Relaxed structures from a DFT study of an N vacancy near the interface of SiO2 on Si3N4

They can include metastable forms and reference structures, such as a clean host or a free molecule. Learned potentials proposed many of the starting structures, and made any amorphous part.

A periodic cell (H11N80O75Si97, charge +1), relaxed in r2SCAN:
263
Lattice="11.3 0 0 0 11.3 0 0.0291 0.0511 25.4063" pbc="T T T"
O 8.904 5.883 0.339
N 1.763 6.47 0.323
Si 6.89 8.572 0.292
Si 3.262 9.633 0.323
O 6.366 10.112 0.277
N 10.703 7.891 0.428
O 10.286 10.703 0.366
O 5.39 5.691 0.635
Si 9.406 2.539 0.693
Si 6.303 4.304 0.653
O 10.927 3.078 0.868
N 4.214 8.215 0.852
N 1.67 9.264 0.852
Si 1.019 2.146 1.027
N 3.828 11.064 1.11
Si 3.453 3.847 1.294
N 7.938 3.413 1.357
Si 9.974 6.613 1.366
Si 5.553 10.872 1.406
O 2.463 2.604 1.632
N 5.077 3.398 1.582
N 6.285 1.008 1.83
N 9.173 1.194 1.845
N 6.618 7.848 1.869
Si 10.495 11.291 1.89
N 11.177 5.52 1.975
Si 1.504 6.158 1.95
N 0.574 0.997 2.182
Si 7.674 1.813 2.244
N 2.737 5.001 2.327
Si 5.021 8.339 2.421
Si 1.219 9.23 2.54
Si 5.407 2.158 2.791
N 10.897 9.875 2.801
N 9.115 7.046 2.891
H 10.178 9.166 2.907
N 5.18 9.98 2.882
Si 3.719 10.964 2.9
Si 7.375 6.826 3.012
Si 7.817 4.257 3.052
N 1.407 7.574 3.067
Si 10.924 4.625 3.427
N 6.891 2.767 3.524
H 3.619 6.788 3.492
N 2.304 10.201 3.489
N 4.214 1.241 3.644
N 0.832 3.446 3.716
N 9.426 3.839 3.7
N 4.371 7.42 3.719
Si 0.653 1.717 3.827
Si 2.347 4.254 3.831
H 9.674 1.865 4.103
N 10.412 1.267 4.441
Si 9.633 6.7 4.542
N 11.13 5.982 4.631
N 6.79 7.304 4.609
N 2.38 5.671 4.726
Si 1.308 6.929 4.72
N 1.88 1.142 4.912
N 3.389 3.515 4.968
Si 3.446 1.851 5.126
N 8.39 5.482 5.102
Si 1.838 10.707 5.095
Si 5.2 7.163 5.198
H 7.377 2.468 5.251
Si 9.05 3.96 5.475
N 0.278 10.375 5.66
Si 10.241 0.282 5.781
N 9.225 7.719 5.866
N 8.074 2.659 5.981
Si 3.258 4.971 5.964
N 4.829 5.624 6.041
Si 7.754 6.78 5.954
N 1.813 7.688 6.217
N 3.046 10.125 6.205
N 8.886 10.639 6.271
H 10.862 4.975 6.393
H 5.524 10.666 6.382
N 5.037 8.252 6.564
N 4.132 1.518 6.677
N 10.161 4.301 6.677
Si 3.319 8.508 6.801
Si 9.264 9.046 6.909
Si 4.256 11.11 6.951
N 10.708 0.829 7.304
N 2.232 5.145 7.37
N 6.97 6.51 7.421
Si 0.322 10.609 7.375
Si 5.755 5.229 7.46
Si 7.455 2.455 7.573
N 6.045 3.508 7.646
Si 1.79 6.773 7.75
N 7.671 9.124 7.755
Si 7.956 10.865 7.758
N 6.772 0.838 7.912
Si 6.301 8.106 7.876
N 10.73 9.253 7.952
N 1.605 0.174 8.135
Si 4.648 2.521 8.09
N 0.564 3.128 8.278
Si 10.235 3.773 8.273
N 3.138 7.663 8.323
Si 0.506 1.463 8.412
N 8.912 2.69 8.521
Si 1.932 4.04 8.644
N 4.194 10.813 8.676
N 3.245 3.068 8.88
N 4.864 5.511 8.868
N 0.55 6.927 8.951
Si 5.638 0.338 9.235
N 8.855 11.144 9.193
Si 0.212 8.585 9.316
Si 2.572 10.941 9.431
Si 4.264 6.994 9.457
N 5.587 8.122 9.477
Si 9.386 1.438 9.609
N 10.197 4.836 9.613
H 5.23 4.957 9.636
N 5.076 1.829 9.703
N 1.672 9.524 9.871
N 11.069 1.235 9.974
N 1.688 4.81 10.175
H 9.358 4.788 10.172
Si 0.223 5.72 10.228
N 6.446 10.62 10.295
Si 3.553 2.279 10.423
N 2.397 0.973 10.66
Si 8.03 11.154 10.688
N 10.882 8.671 10.904
Si 5.842 9.118 10.86
N 8.417 1.555 10.999
N 3.837 6.483 11.048
H 8.774 7.036 11.068
Si 0.636 0.839 11.382
Si 2.907 5.006 11.367
Si 1.159 9.194 11.478
N 3.678 3.47 11.704
Si 9.953 7.53 11.791
N 11.146 6.236 11.859
O 7.02 8.722 11.94
N 4.441 9.173 11.921
N 8.694 10.726 12.234
Si 3.747 7.631 12.334
N 0.945 10.661 12.287
N 2.016 7.993 12.409
Si 9.076 1.14 12.506
N 10.774 1.576 12.599
O 2.21 5.394 12.794
O 5.633 4.751 12.919
Si 1.133 6.598 12.957
Si 7.421 9.921 13.013
N 6.081 11.057 13.036
Si 4.561 3.541 13.238
N 9.618 8.164 13.343
Si 4.596 10.251 13.326
H 10.186 8.985 13.529
O 3.254 11.147 13.531
O 5.441 2.247 13.57
O 8.06 1.6 13.708
N 4.656 7.049 13.759
Si 1.697 10.743 13.816
Si 6.021 5.966 13.92
O 7.469 6.759 13.916
Si 6.513 1.134 13.968
Si 0.131 1.883 14.127
O 1.27 3.021 14.106
O 0.83 6.873 14.537
Si 8.422 7.952 14.549
O 0.881 0.538 14.646
O 3.642 3.754 14.598
O 1.549 9.411 14.685
N 7.562 9.443 14.662
N 4.835 9.548 14.907
O 10.317 2.272 15.21
O 6.203 5.163 15.33
Si 4.518 7.916 15.254
Si 2.279 3.279 15.365
O 6.373 0.53 15.483
Si 1.538 8.011 15.476
Si 6.276 10.188 15.643
O 3.055 7.604 15.851
O 9.137 7.802 15.989
O 2.458 1.877 16.216
O 5.653 7.413 16.328
O 1.523 4.36 16.36
Si 6.356 5.985 16.715
Si 10.284 2.04 16.805
O 10.527 5.818 16.833
O 0.827 8.255 16.898
O 8.788 1.584 17.136
O 0.117 0.997 17.268
O 7.851 6.117 17.337
Si 9.328 6.814 17.253
O 6.167 9.956 17.254
Si 1.725 0.921 17.36
Si 0.257 4.689 17.359
O 1.997 10.598 17.472
O 10.621 3.4 17.583
O 5.5 5.159 17.768
Si 1.251 9.28 18.097
O 4.725 2.821 18.387
Si 8.016 1.806 18.527
O 7.323 3.271 18.59
Si 5.862 10.793 18.613
O 6.881 0.714 18.688
O 2.299 1.607 18.719
Si 5.85 3.934 18.743
O 9.696 7.532 18.681
O 4.409 0.188 18.751
O 0.763 5.142 18.813
O 11.137 9.726 18.762
Si 3.863 1.668 19.128
O 2.155 8.438 19.18
Si 10.014 8.872 19.562
O 9.106 1.508 19.682
O 8.599 9.617 19.788
O 6.062 9.88 19.944
O 5.806 4.641 20.194
O 3.897 6.585 20.195
Si 0.836 5 20.414
Si 2.565 7.496 20.451
O 3.971 2.114 20.682
O 1.918 3.834 20.713
O 1.372 6.466 20.895
Si 7.402 9.907 20.854
O 10.716 4.566 21.129
Si 4.894 5.639 21.076
O 10.629 8.781 21.083
Si 9.012 1.037 21.224
O 7.7 0.091 21.491
Si 3.203 3.264 21.512
O 10.275 0.109 21.636
O 2.927 8.465 21.715
O 8.993 2.48 21.989
O 4.053 4.571 21.974
O 5.832 6.58 21.982
O 7.286 8.8 22.037
Si 10.874 9.999 22.155
Si 10.132 3.599 22.318
O 1.159 10.279 22.405
O 2.729 2.5 22.84
O 0.051 2.69 22.84
Si 6.846 7.47 22.855
Si 2.224 9.191 22.96
O 8.171 6.582 23.2
O 10.169 9.522 23.536
Si 1.416 2.977 23.614
O 9.558 4.474 23.569
O 1.453 4.657 23.696
O 1.288 8.117 23.76
O 3.744 6.518 24.05
O 3.273 9.751 24.084
Si 8.438 5.396 24.259
N 6.164 7.785 24.403
Si 2.531 5.532 24.549
O 7.065 4.528 24.594
H 9.143 2.194 24.726
O 1.387 1.974 24.887
Si 9.935 9.317 25.11
O 3.352 4.272 25.163
Si 4.838 7.035 25.16
Si 1.057 7.992 25.35
O 8.45 8.829 25.38

A periodic cell (H11N80O75Si97, charge +1), relaxed in r2SCAN:
263
Lattice="11.3 0 0 0 11.3 0 0.0291 0.0511 25.4063" pbc="T T T"
N 1.868 6.465 0.343
Si 6.917 8.609 0.291
Si 3.23 9.749 0.319
O 6.414 10.155 0.26
Si 5.558 4.505 0.382
O 8.821 5.888 0.388
N 10.736 7.809 0.385
O 10.404 10.598 0.355
Si 9.538 2.358 0.665
O 5.182 6.009 0.736
O 11.052 2.945 0.818
N 4.214 8.394 0.847
N 1.671 9.272 0.851
Si 1.042 1.934 0.967
N 3.825 11.152 1.102
N 8.245 3.268 1.303
Si 3.39 3.767 1.359
Si 9.965 6.586 1.363
Si 5.567 10.932 1.356
O 2.471 2.496 1.471
N 6.293 1.081 1.71
N 5.026 3.472 1.652
N 9.218 0.998 1.836
N 11.179 5.483 1.939
Si 1.491 6.129 1.949
N 6.652 7.892 1.866
Si 10.527 11.164 1.905
Si 7.759 1.779 2.137
N 0.619 0.88 2.201
N 2.669 4.923 2.318
Si 5.071 8.415 2.418
Si 1.271 9.205 2.552
Si 5.492 2.191 2.762
Si 7.929 4.174 2.805
N 10.939 9.777 2.833
N 5.226 10.062 2.85
N 9.152 7.062 2.88
Si 3.757 11.014 2.894
Si 7.408 6.787 2.979
H 10.237 9.053 2.951
N 1.459 7.541 3.052
N 6.986 2.764 3.415
Si 10.946 4.602 3.413
H 3.525 7.028 3.497
N 2.364 10.184 3.488
N 4.263 1.298 3.623
N 0.854 3.412 3.705
N 9.456 3.853 3.692
N 4.398 7.484 3.7
Si 0.676 1.684 3.819
Si 2.341 4.238 3.873
H 9.698 1.859 4.086
N 10.434 1.263 4.434
Si 9.659 6.701 4.535
N 11.164 5.979 4.605
N 6.806 7.301 4.577
N 2.419 5.677 4.715
Si 1.329 6.918 4.719
N 1.929 1.13 4.89
N 3.398 3.518 4.997
Si 3.486 1.856 5.123
N 8.444 5.526 5.114
Si 1.875 10.7 5.091
H 7.364 2.493 5.214
Si 5.224 7.177 5.174
Si 9.036 3.978 5.429
N 0.309 10.387 5.655
Si 10.262 0.291 5.776
N 9.252 7.76 5.836
N 8.055 2.681 5.946
Si 7.781 6.81 5.933
Si 3.289 4.986 5.97
N 4.855 5.639 6.028
N 1.838 7.693 6.204
N 3.07 10.128 6.212
H 10.893 4.919 6.337
N 8.904 10.66 6.268
H 5.545 10.666 6.39
N 10.191 4.245 6.62
N 5.063 8.257 6.554
N 4.159 1.52 6.678
Si 3.348 8.511 6.794
Si 9.286 9.065 6.895
Si 4.279 11.114 6.958
N 10.733 0.838 7.298
N 2.252 5.16 7.365
Si 5.784 5.245 7.446
N 6.998 6.527 7.406
Si 0.35 10.621 7.368
Si 7.466 2.465 7.546
N 6.059 3.521 7.643
Si 1.807 6.787 7.744
N 7.692 9.137 7.747
Si 7.973 10.877 7.753
N 6.787 0.849 7.909
Si 6.325 8.114 7.866
N 10.752 9.269 7.943
N 1.628 0.186 8.134
Si 4.669 2.534 8.091
Si 10.252 3.772 8.23
N 0.586 3.137 8.266
N 3.156 7.675 8.317
Si 0.527 1.473 8.407
N 8.925 2.694 8.494
Si 1.949 4.05 8.634
N 4.212 10.823 8.683
N 3.263 3.081 8.879
N 4.888 5.526 8.855
N 0.568 6.943 8.943
Si 5.657 0.351 9.235
N 8.873 11.154 9.187
Si 0.227 8.598 9.306
Si 4.284 7.003 9.448
Si 2.59 10.951 9.432
N 5.608 8.131 9.47
Si 9.398 1.453 9.594
N 10.213 4.841 9.57
H 5.251 4.967 9.62
N 5.091 1.841 9.705
N 1.686 9.534 9.869
N 11.083 1.252 9.967
H 9.348 4.837 10.093
N 1.696 4.819 10.164
Si 0.23 5.726 10.206
N 6.464 10.631 10.294
Si 3.564 2.287 10.42
N 2.409 0.982 10.661
Si 8.049 11.166 10.681
N 10.889 8.683 10.894
Si 5.858 9.128 10.853
N 8.43 1.57 10.985
N 3.847 6.49 11.039
H 8.781 7.044 11.041
Si 0.643 0.854 11.377
Si 2.913 5.014 11.357
Si 1.163 9.206 11.472
N 3.672 3.474 11.709
N 11.151 6.243 11.838
Si 9.958 7.536 11.771
O 7.033 8.732 11.937
N 4.454 9.177 11.914
N 8.703 10.746 12.235
Si 3.753 7.638 12.325
N 0.943 10.673 12.281
N 2.022 8.004 12.404
Si 9.079 1.163 12.498
N 10.78 1.596 12.597
O 2.214 5.404 12.784
O 5.618 4.747 12.933
Si 1.135 6.605 12.94
Si 7.431 9.934 13.009
N 6.085 11.065 13.034
Si 4.54 3.543 13.25
N 9.613 8.163 13.325
Si 4.603 10.254 13.318
H 10.18 8.986 13.514
O 3.257 11.142 13.525
O 5.417 2.246 13.588
O 8.049 1.629 13.688
N 4.654 7.057 13.758
Si 1.697 10.751 13.807
Si 6.01 5.967 13.925
O 7.462 6.753 13.919
Si 6.51 1.146 13.962
Si 0.119 1.895 14.133
O 1.218 3.072 14.167
O 0.827 6.876 14.523
Si 8.42 7.949 14.534
O 0.903 0.564 14.634
O 3.617 3.756 14.612
O 1.526 9.424 14.683
N 7.568 9.446 14.659
N 4.84 9.556 14.904
O 10.276 2.223 15.208
Si 4.515 7.926 15.249
O 6.18 5.168 15.341
Si 2.262 3.294 15.402
O 6.386 0.536 15.478
Si 1.529 8.017 15.461
Si 6.282 10.195 15.637
O 3.048 7.622 15.841
O 9.143 7.787 15.97
O 2.444 1.877 16.231
O 5.64 7.421 16.336
O 1.535 4.362 16.441
Si 6.342 5.992 16.721
Si 10.256 2.015 16.804
O 10.525 5.806 16.845
O 0.818 8.247 16.887
O 8.761 1.573 17.158
Si 9.322 6.807 17.239
O 0.097 0.978 17.265
O 7.843 6.117 17.329
O 6.163 9.971 17.252
Si 1.704 0.911 17.36
Si 0.234 4.673 17.401
O 1.988 10.589 17.478
O 10.597 3.378 17.573
O 5.497 5.176 17.794
Si 1.231 9.27 18.089
O 4.704 2.819 18.365
Si 7.992 1.807 18.548
O 7.299 3.274 18.617
Si 5.845 10.792 18.616
O 6.853 0.721 18.718
O 2.273 1.601 18.723
O 9.685 7.526 18.666
O 11.114 9.731 18.736
O 4.39 0.186 18.759
Si 5.821 3.931 18.752
O 0.654 5.106 18.894
Si 3.84 1.671 19.114
O 2.104 8.414 19.191
Si 9.998 8.87 19.535
O 9.08 1.51 19.705
O 8.585 9.618 19.758
O 6.045 9.862 19.939
O 5.731 4.607 20.219
O 3.826 6.546 20.21
Si 0.747 4.999 20.496
Si 2.513 7.485 20.47
O 3.937 2.145 20.661
O 1.826 3.828 20.801
Si 7.393 9.872 20.837
O 1.318 6.463 20.948
Si 4.833 5.619 21.097
O 10.618 8.771 21.051
Si 8.989 1.009 21.237
O 10.647 4.593 21.279
O 7.687 0.046 21.499
Si 3.147 3.248 21.525
O 10.264 0.094 21.634
O 2.915 8.467 21.712
O 8.966 2.434 22.027
O 3.99 4.557 22.02
O 5.767 6.572 21.992
O 7.31 8.726 21.987
Si 10.859 9.977 22.134
Si 10.044 3.581 22.43
O 1.141 10.272 22.383
O 2.707 2.415 22.829
Si 6.808 7.45 22.855
O 11.305 2.729 22.952
Si 2.216 9.209 22.955
O 8.051 6.479 23.269
O 10.165 9.467 23.504
Si 1.414 2.81 23.674
O 9.351 4.351 23.696
O 1.318 8.117 23.769
O 1.6 4.452 24.002
O 3.741 6.581 23.999
O 3.249 9.815 24.071
Si 8.272 5.331 24.388
N 6.133 7.879 24.376
Si 2.656 5.518 24.596
H 9.354 1.909 24.714
O 6.79 4.57 24.719
O 1.399 1.671 24.829
Si 4.747 7.27 25.123
Si 9.975 9.252 25.084
O 3.766 4.338 25.2
Si 1.102 7.972 25.357
O 8.479 8.799 25.357

A periodic cell (H11N80O75Si97, charge +1), relaxed in r2SCAN:
263
Lattice="11.3 0 0 0 11.3 0 0.0291 0.0511 25.4063" pbc="T T T"
O 8.445 8.939 0.023
O 6.26 10.162 0.097
Si 6.897 8.68 0.202
N 1.804 6.456 0.332
Si 3.221 9.706 0.297
O 10.592 10.598 0.296
O 8.897 5.923 0.446
N 10.715 7.858 0.382
Si 9.662 2.191 0.613
N 4.207 8.33 0.817
O 11.093 2.921 0.901
O 5.172 5.936 0.893
N 1.689 9.236 0.87
Si 1.174 2.006 1.046
Si 6.227 4.696 1.097
N 3.762 11.13 1.088
N 8.324 3.037 1.184
Si 5.489 10.916 1.269
Si 3.489 3.83 1.352
Si 10.006 6.645 1.382
N 6.268 1.023 1.619
O 2.564 2.541 1.687
N 9.266 0.825 1.787
N 5.093 3.509 1.771
N 6.651 8.053 1.844
Si 10.647 11.121 1.867
Si 7.792 1.583 2.034
N 11.182 5.538 1.98
Si 1.527 6.141 1.955
N 0.686 0.884 2.216
N 2.708 4.968 2.341
Si 4.988 8.421 2.376
Si 7.975 3.929 2.63
Si 1.318 9.184 2.568
Si 5.528 2.135 2.737
N 10.998 9.767 2.84
N 5.199 10.051 2.797
N 9.175 7.199 2.938
Si 3.748 11.023 2.89
H 10.292 9.053 2.959
N 1.48 7.539 3.072
Si 7.529 7.528 3.128
N 7.096 2.567 3.353
Si 10.953 4.619 3.414
H 3.704 6.807 3.495
N 2.385 10.177 3.512
N 4.313 1.257 3.646
N 9.422 3.918 3.645
N 0.852 3.438 3.728
N 4.442 7.468 3.701
Si 0.692 1.702 3.823
Si 2.364 4.249 3.859
H 9.681 1.831 4.053
N 10.442 1.293 4.436
N 11.168 5.981 4.622
Si 9.673 6.695 4.6
N 2.427 5.681 4.732
Si 1.35 6.926 4.725
N 6.861 7.558 4.681
N 1.946 1.15 4.892
N 3.429 3.531 4.989
Si 3.513 1.867 5.113
N 8.382 5.583 5.106
Si 1.882 10.721 5.096
H 7.345 2.463 5.186
Si 5.238 7.254 5.207
Si 8.968 4.017 5.391
N 0.315 10.414 5.663
Si 10.271 0.315 5.775
N 8.009 2.715 5.924
N 9.312 7.76 5.905
Si 3.322 4.999 5.961
N 4.896 5.684 6.009
Si 7.821 6.866 6.004
N 1.841 7.71 6.212
N 3.061 10.153 6.236
H 10.877 4.895 6.289
N 8.911 10.676 6.269
H 5.54 10.69 6.392
N 10.147 4.253 6.576
N 5.049 8.299 6.589
N 4.165 1.543 6.684
Si 3.331 8.542 6.82
Si 9.313 9.099 6.929
Si 4.277 11.14 6.967
N 10.733 0.866 7.298
N 2.289 5.179 7.367
N 6.996 6.565 7.436
Si 0.359 10.658 7.375
Si 7.451 2.488 7.536
Si 5.788 5.274 7.453
N 6.049 3.55 7.649
Si 1.814 6.797 7.745
N 7.697 9.163 7.754
Si 7.973 10.908 7.753
N 6.782 0.872 7.907
Si 6.32 8.155 7.896
N 10.767 9.308 7.96
N 1.628 0.226 8.146
Si 4.659 2.557 8.096
N 0.575 3.177 8.229
Si 10.235 3.798 8.194
N 3.148 7.698 8.334
Si 0.523 1.513 8.405
N 8.912 2.717 8.478
Si 1.946 4.072 8.628
N 4.211 10.847 8.691
N 3.251 3.094 8.886
N 4.884 5.555 8.854
N 0.567 6.961 8.936
Si 5.654 0.377 9.241
N 8.873 11.186 9.188
Si 0.241 8.618 9.312
Si 2.588 10.979 9.442
N 10.2 4.868 9.538
Si 4.278 7.026 9.46
N 5.6 8.158 9.487
Si 9.393 1.489 9.594
H 5.236 4.984 9.616
N 5.088 1.867 9.71
N 1.691 9.558 9.874
N 11.082 1.301 9.967
H 9.336 4.86 10.062
N 1.685 4.833 10.16
Si 0.219 5.741 10.195
N 6.464 10.656 10.296
Si 3.559 2.307 10.429
N 2.407 1.003 10.672
Si 8.048 11.195 10.684
N 10.892 8.703 10.892
Si 5.851 9.158 10.868
N 8.427 1.6 10.986
N 3.838 6.505 11.044
H 8.776 7.076 11.027
Si 0.636 0.882 11.381
Si 2.901 5.029 11.358
Si 1.162 9.229 11.477
N 3.661 3.492 11.714
N 11.139 6.258 11.827
Si 9.953 7.558 11.764
O 7.032 8.759 11.942
N 4.448 9.197 11.924
N 8.697 10.775 12.237
Si 3.746 7.655 12.331
N 0.936 10.696 12.281
N 2.014 8.02 12.404
Si 9.071 1.192 12.502
N 10.773 1.619 12.601
O 2.198 5.417 12.782
O 5.604 4.762 12.928
Si 1.122 6.62 12.936
Si 7.429 9.959 13.015
N 6.078 11.084 13.04
Si 4.528 3.56 13.26
N 9.608 8.181 13.32
Si 4.598 10.269 13.333
H 10.181 8.996 13.517
O 3.248 11.151 13.537
O 5.404 2.263 13.599
O 8.036 1.654 13.689
N 4.647 7.072 13.757
Si 1.686 10.765 13.812
Si 6.006 5.983 13.916
O 7.454 6.774 13.899
Si 6.5 1.164 13.973
Si 0.109 1.909 14.142
O 1.206 3.087 14.181
O 0.812 6.888 14.517
Si 8.414 7.961 14.529
O 0.892 0.576 14.637
O 3.602 3.774 14.619
O 1.504 9.434 14.679
N 7.569 9.462 14.661
N 4.842 9.568 14.914
O 10.261 2.221 15.215
O 6.189 5.181 15.326
Si 4.508 7.937 15.253
Si 2.252 3.301 15.417
O 6.384 0.548 15.486
Si 1.515 8.026 15.459
Si 6.286 10.206 15.65
O 3.037 7.635 15.831
O 9.131 7.782 15.963
O 2.443 1.878 16.231
O 5.628 7.423 16.337
O 1.521 4.361 16.46
Si 6.331 5.993 16.716
Si 10.251 2.004 16.812
O 10.505 5.796 16.834
O 0.809 8.245 16.887
O 8.766 1.534 17.173
Si 9.309 6.803 17.235
O 0.102 0.977 17.266
O 7.827 6.124 17.334
O 6.181 9.97 17.262
Si 1.709 0.906 17.361
Si 0.21 4.67 17.412
O 1.986 10.581 17.47
O 10.577 3.372 17.578
O 5.475 5.156 17.761
Si 1.23 9.265 18.091
O 4.705 2.799 18.352
Si 7.988 1.8 18.553
O 7.296 3.267 18.572
Si 5.854 10.778 18.635
O 6.852 0.714 18.744
O 2.282 1.583 18.724
Si 5.818 3.92 18.726
O 9.679 7.525 18.658
O 11.111 9.726 18.735
O 4.394 0.164 18.76
O 0.604 5.116 18.905
Si 3.85 1.652 19.114
O 2.108 8.407 19.187
Si 9.999 8.861 19.536
O 9.063 1.534 19.727
O 8.584 9.596 19.786
O 6.052 9.849 19.959
O 5.757 4.611 20.184
O 3.869 6.572 20.204
Si 0.761 4.981 20.503
Si 2.531 7.475 20.463
O 3.959 2.127 20.657
O 1.855 3.809 20.731
O 1.348 6.445 20.938
Si 7.396 9.858 20.87
O 10.634 8.755 21.045
Si 4.86 5.612 21.078
Si 8.988 1.014 21.254
O 10.682 4.562 21.316
Si 3.162 3.247 21.499
O 7.696 11.335 21.522
O 10.269 0.088 21.606
O 2.912 8.46 21.711
O 4.002 4.557 21.973
O 5.82 6.527 21.992
O 7.303 8.717 22.031
O 8.982 2.425 22.067
Si 10.859 9.975 22.116
O 1.135 10.27 22.381
Si 10.08 3.557 22.477
O 2.705 2.444 22.805
Si 6.85 7.394 22.868
Si 2.208 9.202 22.946
O 11.317 2.668 23.001
O 8.132 6.477 23.287
O 10.124 9.472 23.473
Si 1.448 2.908 23.668
O 9.406 4.337 23.75
O 1.503 4.589 23.764
O 1.295 8.129 23.769
O 3.755 6.513 24.054
O 3.243 9.805 24.06
Si 8.347 5.348 24.441
N 6.173 7.767 24.415
Si 2.584 5.485 24.585
H 9.604 1.727 24.659
O 1.553 1.857 24.903
O 6.932 4.715 24.98
Si 9.995 9.302 25.061
O 3.433 4.254 25.214
Si 4.785 7.117 25.176
Si 1.086 7.97 25.355
